Relaxed surfaces of Sn3GeTe4 (R3m)

Miller indices refer to the conventional cell with roughly a = 8.9 Å, c = 11.4 Å. A slab's termination, or an adsorbate's site, needn't be the most stable one. Unless it was free, the lattice is the bulk crystal's, which may come from another functional.

A (11-20) slab (2 Ge, 6 Sn and 8 Te atoms), relaxed in RPBE:
16
Lattice="6.4883 0 0 0.4342 9.318 0 0 0 23.2702" pbc="T T F"
Te 4.633 4.098 7.141
Sn 1.181 3.974 7.328
Te 1.403 1.701 9.26
Sn 4.47 1.966 9.265
Te 1.537 6.171 9.31
Ge 4.374 5.804 9.365
Sn 1.246 3.913 11.353
Te 4.619 3.955 11.503
Te 4.836 8.614 11.767
Sn 1.463 8.572 11.918
Ge 4.157 1.145 13.906
Te 1.319 1.512 13.96
Te 1.62 6.36 14.01
Sn 4.687 6.625 14.005
Sn 1.398 8.633 15.942
Te 4.85 8.757 16.13

A (11-20) slab with C added as an adsorbate (1 C, 2 Ge, 6 Sn and 8 Te atoms), relaxed in RPBE with the first 10 atoms held:
17
Lattice="6.4883 0 0 0.4342 9.318 0 0 0 23.2702" pbc="T T F"
Te 4.633 4.098 5.891
Sn 1.181 3.974 6.078
Te 1.403 1.701 8.01
Sn 4.47 1.966 8.015
Ge 4.374 5.804 8.115
Te 1.537 6.171 8.06
Sn 1.246 3.913 10.103
Te 4.619 3.955 10.253
Te 4.836 8.614 10.517
Sn 1.463 8.572 10.668
Te 0.728 1.568 12.519
Sn 5.044 6.453 12.639
Te 1.754 6.358 12.696
Ge 4.061 0.744 13.242
C 2.216 0.904 13.775
Sn 2.238 8.394 14.965
Te 5.325 8.277 15.104

A (11-20) slab with C added as an adsorbate (1 C, 2 Ge, 6 Sn and 8 Te atoms), relaxed in RPBE with the first 10 atoms held:
17
Lattice="6.4883 0 0 0.4342 9.318 0 0 0 23.2702" pbc="T T F"
Te 4.633 4.098 5.891
Sn 1.181 3.974 6.078
Te 1.403 1.701 8.01
Sn 4.47 1.966 8.015
Ge 4.374 5.804 8.115
Te 1.537 6.171 8.06
Sn 1.246 3.913 10.103
Te 4.619 3.955 10.253
Te 4.836 8.614 10.517
Sn 1.463 8.572 10.668
Sn 4.728 6.436 12.51
Te 1.233 1.471 12.673
Ge 3.933 0.984 12.805
Te 1.67 6.448 12.926
C 2.035 7.518 14.745
Te 4.04 8.368 14.93
Sn 0.727 0.041 15.396

A (11-20) slab (2 Ge, 6 Sn and 8 Te atoms), relaxed in RPBE with the first 10 atoms held:
16
Lattice="6.4883 0 0 0.4342 9.318 0 0 0 23.2702" pbc="T T F"
Te 4.633 4.098 5.891
Sn 1.181 3.974 6.078
Te 1.403 1.701 8.01
Sn 4.47 1.966 8.015
Ge 4.374 5.804 8.115
Te 1.537 6.171 8.06
Sn 1.246 3.913 10.103
Te 4.619 3.955 10.253
Te 4.836 8.614 10.517
Sn 1.463 8.572 10.668
Ge 4.591 1.136 12.688
Te 0.956 1.524 12.735
Te 1.551 6.341 12.766
Sn 4.736 6.6 12.76
Sn 1.607 8.626 14.711
Te 4.792 8.728 14.907

A (31-42) slab (6 Ge, 18 Sn and 24 Te atoms), relaxed in r2SCAN+rVV10 with the first 20 atoms held:
48
Lattice="6.2963 0 0 0.4792 20.0182 0 0 0 28.1508" pbc="T T F"
Ge 4.578 19.249 11.997
Sn 4.482 9.423 12.087
Te 1.438 9.546 12.147
Te 1.76 19.532 12.136
Sn 1.278 6.43 13.078
Sn 1.518 16.442 13.072
Te 4.749 16.64 13.094
Te 4.51 6.568 13.221
Ge 4.458 13.273 13.976
Sn 4.362 3.447 14.066
Te 1.318 3.57 14.126
Te 1.64 13.556 14.115
Sn 1.159 0.454 15.057
Sn 1.398 10.466 15.051
Te 4.629 10.664 15.073
Te 4.39 0.592 15.2
Ge 4.338 7.297 15.956
Sn 4.722 17.489 16.045
Te 1.521 7.58 16.094
Te 1.678 17.612 16.106
Sn 1.059 4.421 7.333
Te 4.423 4.594 7.315
Te 1.267 1.581 8.066
Sn 4.268 1.628 8.17
Te 4.795 18.624 9.326
Sn 1.459 18.476 9.39
Ge 4.225 5.175 9.958
Te 1.417 5.516 10.047
Te 1.614 15.569 10.175
Sn 4.594 15.547 10.332
Sn 1.179 2.558 10.923
Te 4.404 2.539 10.98
Te 4.674 12.611 11.285
Sn 1.36 12.493 11.368
Sn 1.134 4.581 16.901
Te 4.478 4.665 16.889
Te 4.737 14.507 17.097
Sn 1.507 14.51 17.258
Ge 4.116 1.236 17.883
Te 1.351 1.538 17.965
Te 1.623 11.612 18.162
Sn 4.596 11.724 18.238
Sn 1.455 18.718 18.858
Te 4.809 18.655 18.897
Ge 4.522 15.355 19.8
Te 1.741 15.579 20.068
Sn 1.409 12.776 20.871
Te 4.762 12.882 20.996

A (21-34) slab (6 Ge, 18 Sn and 24 Te atoms), relaxed in r2SCAN+rVV10 with the first 16 atoms held:
48
Lattice="6.2963 0 0 -0.2396 19.7952 0 0 0 25.4153" pbc="T T F"
Sn 5.018 5.711 11.143
Sn 4.898 15.602 11.146
Te 1.787 5.856 11.279
Te 1.667 15.627 11.343
Ge 1.958 8.601 11.967
Sn 1.695 18.591 12.148
Te 4.776 8.744 12.248
Te 4.738 18.653 12.27
Sn 5.018 1.776 13.148
Sn 4.898 11.679 13.145
Te 1.787 1.8 13.345
Te 1.667 11.824 13.281
Ge 1.838 14.569 13.969
Sn 1.814 4.764 14.15
Te 4.656 14.713 14.249
Te 4.858 4.827 14.272
Sn 5 13.781 7.346
Te 1.641 13.864 7.347
Sn 5.097 3.795 7.367
Te 1.745 3.587 7.454
Te 4.877 6.629 8.172
Te 4.63 16.561 8.218
Sn 1.87 6.414 8.339
Ge 1.87 16.297 8.543
Te 1.689 9.644 9.311
Te 1.559 19.673 9.26
Sn 5.029 9.574 9.426
Sn 4.89 19.528 9.451
Ge 1.932 2.538 10.002
Te 4.802 2.769 10.095
Sn 1.745 12.552 10.064
Te 4.793 12.68 10.071
Te 1.722 7.824 15.11
Te 1.586 17.79 15.219
Sn 4.965 7.852 15.403
Sn 4.825 17.76 15.46
Ge 2.085 0.785 15.888
Te 4.835 0.923 16.038
Sn 1.866 10.768 16.036
Te 4.828 10.835 16.027
Te 1.572 13.926 16.946
Te 1.733 4.049 17.126
Sn 4.887 13.98 17.132
Sn 5.036 4.102 17.151
Ge 1.967 6.708 17.705
Sn 1.765 16.641 17.947
Te 4.707 6.902 18.145
Te 4.722 16.785 18.211

A (11-26) slab (6 Ge, 18 Sn and 24 Te atoms), relaxed in r2SCAN+rVV10 with the first 20 atoms held:
48
Lattice="10.8361 0 0 3.6584 13.4839 0 0 0 25.8433" pbc="T T F"
Sn 11.955 7.808 11.249
Sn 4.713 1.069 11.251
Te 10.022 0.962 11.407
Te 6.549 7.766 11.462
Ge 12.043 12.179 11.874
Sn 4.713 5.388 12.104
Te 10.022 5.428 12.288
Te 6.481 12.102 12.262
Sn 8.296 2.976 12.956
Sn 4.713 9.721 12.958
Te 10.022 9.615 13.114
Te 2.89 2.934 13.169
Ge 8.385 7.347 13.581
Sn 1.054 0.557 13.811
Te 6.364 0.596 13.995
Te 2.823 7.271 13.97
Sn 11.89 4.889 14.666
Sn 8.296 11.629 14.663
Te 6.364 4.783 14.821
Te 13.726 11.587 14.876
Te 13.893 13.262 7.194
Sn 12.242 11.024 8.03
Te 10.482 3.995 8.186
Sn 8.712 1.759 8.778
Te 10.223 8.186 8.872
Te 2.919 1.777 8.98
Sn 4.814 13.015 9.515
Sn 8.663 5.82 9.623
Te 10.29 12.538 9.732
Te 2.909 5.858 9.805
Ge 1.368 3.656 10.317
Sn 8.639 10.059 10.48
Te 2.805 10.282 10.551
Te 6.458 3.407 10.654
Ge 4.637 2.604 15.294
Sn 12.018 9.125 15.694
Te 9.888 2.348 15.758
Te 6.22 9.373 15.753
Sn 11.838 13.461 16.261
Te 9.931 6.656 16.443
Sn 4.522 6.998 16.434
Te 2.641 0.017 16.514
Ge 4.689 11.276 16.985
Sn 8.195 4.41 17.122
Te 2.683 4.248 17.275
Sn 1.016 1.957 17.982
Te 2.495 8.336 18.228
Ge 11.781 6.116 18.46

A (31-42) slab (6 Ge, 18 Sn and 24 Te atoms), relaxed in r2SCAN+rVV10 with the first 16 atoms held:
48
Lattice="6.2963 0 0 0.4792 20.0182 0 0 0 25.4003" pbc="T T F"
Ge 4.458 13.273 11.099
Sn 4.362 3.447 11.188
Te 1.318 3.57 11.249
Te 1.64 13.556 11.237
Sn 1.159 0.454 12.179
Sn 1.398 10.466 12.174
Te 4.629 10.664 12.195
Te 4.39 0.592 12.322
Ge 4.338 7.297 13.078
Te 1.521 7.58 13.217
Sn 4.722 17.489 13.168
Te 1.678 17.612 13.228
Sn 1.278 4.49 14.153
Te 4.51 4.688 14.175
Sn 1.518 14.497 14.159
Te 4.749 14.635 14.302
Te 1.481 5.553 7.273
Te 1.6 15.608 7.257
Sn 4.541 15.499 7.449
Ge 4.205 5.32 7.615
Te 4.459 2.657 8.267
Sn 1.163 2.793 8.362
Te 4.699 12.695 8.362
Sn 1.42 12.822 8.368
Te 1.464 9.591 9.292
Te 1.85 19.605 9.324
Sn 4.419 9.543 9.448
Ge 4.582 19.583 9.69
Sn 1.278 6.607 10.008
Sn 1.548 16.642 10.01
Te 4.796 16.701 10.139
Te 4.517 6.533 10.156
Te 1.41 1.553 15.245
Te 1.562 11.578 15.242
Ge 4.272 1.322 15.429
Sn 4.601 11.461 15.378
Te 4.643 8.484 15.837
Sn 1.252 8.434 16.021
Sn 1.498 18.5 16.025
Te 4.852 18.661 16.093
Ge 4.526 15.263 16.995
Sn 4.383 5.318 17.086
Te 1.718 15.506 17.138
Te 1.381 5.47 17.171
Te 4.491 2.469 17.959
Sn 1.131 2.64 17.955
Sn 1.358 12.725 17.962
Te 4.723 12.737 18.092

A (11-20) slab with N added as an adsorbate (2 Ge, 1 N, 6 Sn and 8 Te atoms), relaxed in RPBE with the first 10 atoms held:
17
Lattice="6.4883 0 0 0.4342 9.318 0 0 0 23.2702" pbc="T T F"
Te 4.633 4.098 5.891
Sn 1.181 3.974 6.078
Te 1.403 1.701 8.01
Sn 4.47 1.966 8.015
Ge 4.374 5.804 8.115
Te 1.537 6.171 8.06
Sn 1.246 3.913 10.103
Te 4.619 3.955 10.253
Te 4.836 8.614 10.517
Sn 1.463 8.572 10.668
Te 1.311 1.547 12.602
Sn 4.406 6.511 12.692
Te 1.241 6.4 12.758
Ge 4.415 0.775 13.141
N 6.232 0.906 13.762
Sn 0.738 8.495 14.998
Te 4.161 8.304 15.135

A (11-20) slab with N added as an adsorbate (2 Ge, 1 N, 6 Sn and 8 Te atoms, net moment 0.3 μB), relaxed in RPBE with the first 10 atoms held:
17
Lattice="6.4883 0 0 0.4342 9.318 0 0 0 23.2702" pbc="T T F"
Te 4.633 4.098 5.891
Sn 1.181 3.974 6.078
Te 1.403 1.701 8.01
Sn 4.47 1.966 8.015
Ge 4.374 5.804 8.115
Te 1.537 6.171 8.06
Sn 1.246 3.913 10.103
Te 4.619 3.955 10.253
Te 4.836 8.614 10.517
Sn 1.463 8.572 10.668
Sn 4.737 6.455 12.629
Te 1.632 6.235 12.668
Ge 4.156 1.101 12.895
N 5.609 2.175 12.914
Te 0.978 1.357 12.984
Sn 1.363 8.279 14.861
Te 4.906 8.501 14.929

A (11-20) slab with N added as an adsorbate (2 Ge, 1 N, 6 Sn and 8 Te atoms, net moment 1 μB), relaxed in RPBE with the first 10 atoms held:
17
Lattice="6.4883 0 0 0.4342 9.318 0 0 0 23.2702" pbc="T T F"
Te 4.633 4.098 5.891
Sn 1.181 3.974 6.078
Te 1.403 1.701 8.01
Sn 4.47 1.966 8.015
Ge 4.374 5.804 8.115
Te 1.537 6.171 8.06
Sn 1.246 3.913 10.103
Te 4.619 3.955 10.253
Te 4.836 8.614 10.517
Sn 1.463 8.572 10.668
Te 1.565 6.263 12.644
Te 1.335 1.504 12.686
Ge 4.004 0.949 12.847
Sn 4.521 6.647 12.766
Sn 0.706 8.561 14.419
Te 4.09 8.663 15.2
N 2.223 8.418 15.805

A (11-20) slab (2 Ge, 6 Sn and 8 Te atoms), relaxed in RPBE with the first 10 atoms held:
16
Lattice="6.4883 0 0 0.4342 9.318 0 0 0 23.2702" pbc="T T F"
Te 4.633 4.098 5.891
Sn 1.181 3.974 6.078
Te 1.403 1.701 8.01
Sn 4.47 1.966 8.015
Ge 4.374 5.804 8.115
Te 1.537 6.171 8.06
Sn 1.246 3.913 10.103
Te 4.619 3.955 10.253
Te 4.836 8.614 10.517
Sn 1.463 8.572 10.668
Ge 4.144 1.172 12.634
Te 1.321 1.546 12.69
Te 1.603 6.364 12.785
Sn 4.711 6.614 12.775
Sn 1.424 8.673 14.698
Te 4.852 8.791 14.879

A (11-20) slab (3 Ge, 9 Sn and 12 Te atoms), relaxed in r2SCAN+rVV10 with the first 12 atoms held:
24
Lattice="6.2963 0 0 0.2396 8.9854 0 0 0 27.6504" pbc="T T F"
Te 4.39 3.941 11.55
Sn 1.159 3.754 11.617
Sn 1.278 8.246 11.624
Te 4.51 8.433 11.691
Ge 4.099 1.307 13.825
Te 1.281 1.622 13.825
Sn 4.362 6.003 13.825
Te 1.318 6.14 13.825
Sn 1.159 3.754 16.033
Sn 1.278 8.246 16.027
Te 4.51 8.433 15.959
Te 4.39 3.941 16.101
Te 4.566 8.186 7.427
Sn 1.195 8.343 7.459
Sn 4.184 1.437 9.401
Te 1.191 1.592 9.375
Te 1.506 6.164 9.418
Ge 4.251 6.405 9.603
Ge 4.251 6.405 18.048
Sn 4.184 1.437 18.249
Te 1.506 6.164 18.233
Te 1.191 1.592 18.276
Te 4.566 8.186 20.224
Sn 1.195 8.343 20.192

A (11-20) slab (5 Ge, 15 Sn and 20 Te atoms), relaxed in r2SCAN+rVV10 with the first 12 atoms held:
40
Lattice="6.2963 0 0 0.2396 8.9854 0 0 0 36.3213" pbc="T T F"
Te 4.51 8.433 15.885
Sn 1.159 3.754 15.959
Te 4.39 3.941 16.027
Sn 1.278 8.246 15.953
Sn 4.242 1.511 18.161
Te 1.198 1.648 18.161
Ge 4.219 5.8 18.161
Te 1.401 6.115 18.161
Te 4.39 3.941 20.295
Sn 1.159 3.754 20.362
Sn 1.278 8.246 20.369
Te 4.51 8.433 20.436
Te 4.398 4.104 7.292
Sn 1.036 3.95 7.374
Te 1.249 1.7 9.271
Sn 4.246 1.827 9.316
Te 1.397 6.124 9.321
Ge 4.187 5.791 9.421
Sn 1.173 3.833 11.433
Te 4.381 3.86 11.506
Sn 1.19 8.33 11.606
Te 4.503 8.484 11.636
Ge 4.079 1.325 13.726
Te 1.272 1.603 13.744
Te 1.321 6.136 13.736
Sn 4.349 6.121 13.794
Sn 4.349 6.121 22.527
Ge 4.079 1.325 22.596
Te 1.272 1.603 22.577
Te 1.321 6.136 22.585
Sn 1.19 8.33 24.715
Te 4.503 8.484 24.685
Te 4.381 3.86 24.816
Sn 1.173 3.833 24.888
Ge 4.187 5.791 26.9
Sn 4.246 1.827 27.005
Te 1.397 6.124 27
Te 1.249 1.7 27.051
Sn 1.036 3.95 28.947
Te 4.398 4.104 29.029

A (11-20) slab with O added as an adsorbate (2 Ge, 1 O, 6 Sn and 8 Te atoms), relaxed in RPBE with the first 10 atoms held:
17
Lattice="6.4883 0 0 0.4342 9.318 0 0 0 23.2702" pbc="T T F"
Te 4.633 4.098 5.891
Sn 1.181 3.974 6.078
Te 1.403 1.701 8.01
Sn 4.47 1.966 8.015
Ge 4.374 5.804 8.115
Te 1.537 6.171 8.06
Sn 1.246 3.913 10.103
Te 4.619 3.955 10.253
Te 4.836 8.614 10.517
Sn 1.463 8.572 10.668
Sn 4.761 6.294 12.581
Te 0.409 1.744 12.659
Te 1.818 6.605 12.887
Ge 4.722 0.414 13.016
O 3.176 1.171 13.421
Sn 2.377 9.209 14.658
Te 5.316 8.029 15.037

A (11-20) slab with O added as an adsorbate (2 Ge, 1 O, 6 Sn and 8 Te atoms), relaxed in RPBE with the first 10 atoms held:
17
Lattice="6.4883 0 0 0.4342 9.318 0 0 0 23.2702" pbc="T T F"
Te 4.633 4.098 5.891
Sn 1.181 3.974 6.078
Te 1.403 1.701 8.01
Sn 4.47 1.966 8.015
Ge 4.374 5.804 8.115
Te 1.537 6.171 8.06
Sn 1.246 3.913 10.103
Te 4.619 3.955 10.253
Te 4.836 8.614 10.517
Sn 1.463 8.572 10.668
Te 1.358 1.54 12.708
Te 1.584 6.334 12.747
Ge 4.069 1.066 12.785
Sn 4.549 6.595 12.81
Sn 0.775 8.667 14.444
Te 4.281 8.674 15.103
O 2.323 8.639 15.712

A (11-20) slab with O added as an adsorbate (2 Ge, 1 O, 6 Sn and 8 Te atoms), relaxed in RPBE with the first 10 atoms held:
17
Lattice="6.4883 0 0 0.4342 9.318 0 0 0 23.2702" pbc="T T F"
Te 4.633 4.098 5.891
Sn 1.181 3.974 6.078
Te 1.403 1.701 8.01
Sn 4.47 1.966 8.015
Ge 4.374 5.804 8.115
Te 1.537 6.171 8.06
Sn 1.246 3.913 10.103
Te 4.619 3.955 10.253
Te 4.836 8.614 10.517
Sn 1.463 8.572 10.668
Ge 4.308 1.411 12.377
Te 1.404 6.278 12.698
Sn 4.524 6.453 12.698
Te 1.558 1.394 12.839
O 4.105 7.767 14.405
Te 4.864 0.061 14.741
Sn 1.922 8.397 14.79

A (11-20) slab with CO added as an adsorbate (1 C, 2 Ge, 1 O, 6 Sn and 8 Te atoms), relaxed in RPBE with the first 10 atoms held:
18
Lattice="6.4883 0 0 0.4342 9.318 0 0 0 23.2702" pbc="T T F"
Te 4.633 4.098 5.891
Sn 1.181 3.974 6.078
Te 1.403 1.701 8.01
Sn 4.47 1.966 8.015
Ge 4.374 5.804 8.115
Te 1.537 6.171 8.06
Sn 1.246 3.913 10.103
Te 4.619 3.955 10.253
Te 4.836 8.614 10.517
Sn 1.463 8.572 10.668
Ge 4.145 1.157 12.657
Te 1.322 1.524 12.709
Te 1.594 6.346 12.77
Sn 4.705 6.599 12.759
Sn 1.412 8.64 14.702
Te 4.844 8.752 14.884
C 2.162 0.435 18.905
O 2.968 0.088 19.632
